Relaxed structures: Ag4CuAuNb2Te8

Hydrostatic pressure was applied to Ag4CuAuNb2Te8. The atoms and the lattice relaxed at each pressure.

Ag4CuAuNb2Te8 (I-4m2), relaxed in HSE06 (VASP):
{"group": "I-4m2", "cell": {"a": 9.146, "c": 12.363}, "sites": [["Ag", "8h", 0.2469, 0.2531, 0.25], ["Au", "2a", 0, 0, 0], ["Cu", "2b", 0, 0, 0.5], ["Nb", "4e", 0, 0, 0.2504], ["Te", "8i", 0, 0.2329, 0.3798], ["Te", "8i", 0, 0.241, 0.8724]]}

Ag4CuAuNb2Te8 (I-4m2), at 1.5 GPa, relaxed in HSE06 (VASP):
{"group": "I-4m2", "cell": {"a": 8.946, "c": 12.147}, "sites": [["Ag", "8h", 0.246, 0.254, 0.25], ["Au", "2a", 0, 0, 0], ["Cu", "2b", 0, 0, 0.5], ["Nb", "4e", 0, 0, 0.251], ["Te", "8i", 0, 0.2387, 0.383], ["Te", "8i", 0, 0.2471, 0.8745]]}

Ag4CuAuNb2Te8 (I-4m2), at 1.5 GPa, relaxed in PBEsol (GPAW):
{"group": "I-4m2", "cell": {"a": 8.696, "c": 11.919}, "sites": [["Ag", "8h", 0.2454, 0.2546, 0.25], ["Au", "2a", 0, 0, 0], ["Cu", "2b", 0, 0, 0.5], ["Nb", "4e", 0, 0, 0.2517], ["Te", "8i", 0, 0.2469, 0.3875], ["Te", "8i", 0, 0.2564, 0.8772]]}

Ag4CuAuNb2Te8 (I-4m2), at 1.5 GPa, relaxed in r2SCAN (VASP):
{"group": "I-4m2", "cell": {"a": 8.88, "c": 12.086}, "sites": [["Ag", "8h", 0.2457, 0.2543, 0.25], ["Au", "2a", 0, 0, 0], ["Cu", "2b", 0, 0, 0.5], ["Nb", "4e", 0, 0, 0.2512], ["Te", "8i", 0, 0.2421, 0.3856], ["Te", "8i", 0, 0.2513, 0.876]]}

Ag4CuAuNb2Te8 (I-4m2), at 3 GPa, relaxed in HSE06 (VASP):
{"group": "I-4m2", "cell": {"a": 8.79, "c": 11.974}, "sites": [["Ag", "8h", 0.2453, 0.2547, 0.25], ["Au", "2a", 0, 0, 0], ["Cu", "2b", 0, 0, 0.5], ["Nb", "4e", 0, 0, 0.2516], ["Te", "8i", 0, 0.2436, 0.3859], ["Te", "8i", 0, 0.2521, 0.8762]]}

Ag4CuAuNb2Te8 (I-4m2), at 3 GPa, relaxed in PBEsol (GPAW):
{"group": "I-4m2", "cell": {"a": 8.567, "c": 11.769}, "sites": [["Ag", "8h", 0.2447, 0.2553, 0.25], ["Au", "2a", 0, 0, 0], ["Cu", "2b", 0, 0, 0.5], ["Nb", "4e", 0, 0, 0.2523], ["Te", "8i", 0, 0.2517, 0.3902], ["Te", "8i", 0, 0.2611, 0.8789]]}

Ag4CuAuNb2Te8 (I-4m2), at 3 GPa, relaxed in r2SCAN (VASP):
{"group": "I-4m2", "cell": {"a": 8.74, "c": 11.932}, "sites": [["Ag", "8h", 0.245, 0.255, 0.25], ["Au", "2a", 0, 0, 0], ["Cu", "2b", 0, 0, 0.5], ["Nb", "4e", 0, 0, 0.2518], ["Te", "8i", 0, 0.2467, 0.3881], ["Te", "8i", 0, 0.256, 0.8776]]}

Ag4CuAuNb2Te8 (I-4m2), at 4.5 GPa, relaxed in HSE06 (VASP):
{"group": "I-4m2", "cell": {"a": 8.662, "c": 11.828}, "sites": [["Ag", "8h", 0.2447, 0.2553, 0.25], ["Au", "2a", 0, 0, 0], ["Cu", "2b", 0, 0, 0.5], ["Nb", "4e", 0, 0, 0.2521], ["Te", "8i", 0, 0.248, 0.3884], ["Te", "8i", 0, 0.2565, 0.8778]]}

Ag4CuAuNb2Te8 (I-4m2), at 4.5 GPa, relaxed in PBEsol (GPAW):
{"group": "I-4m2", "cell": {"a": 8.46, "c": 11.639}, "sites": [["Ag", "8h", 0.2441, 0.2559, 0.25], ["Au", "2a", 0, 0, 0], ["Cu", "2b", 0, 0, 0.5], ["Nb", "4e", 0, 0, 0.2529], ["Te", "8i", 0, 0.2559, 0.3927], ["Te", "8i", 0, 0.2653, 0.8804]]}

Ag4CuAuNb2Te8 (I-4m2), at 4.5 GPa, relaxed in r2SCAN (VASP):
{"group": "I-4m2", "cell": {"a": 8.625, "c": 11.803}, "sites": [["Ag", "8h", 0.2445, 0.2555, 0.25], ["Au", "2a", 0, 0, 0], ["Cu", "2b", 0, 0, 0.5], ["Nb", "4e", 0, 0, 0.2523], ["Te", "8i", 0, 0.2507, 0.3903], ["Te", "8i", 0, 0.2599, 0.879]]}
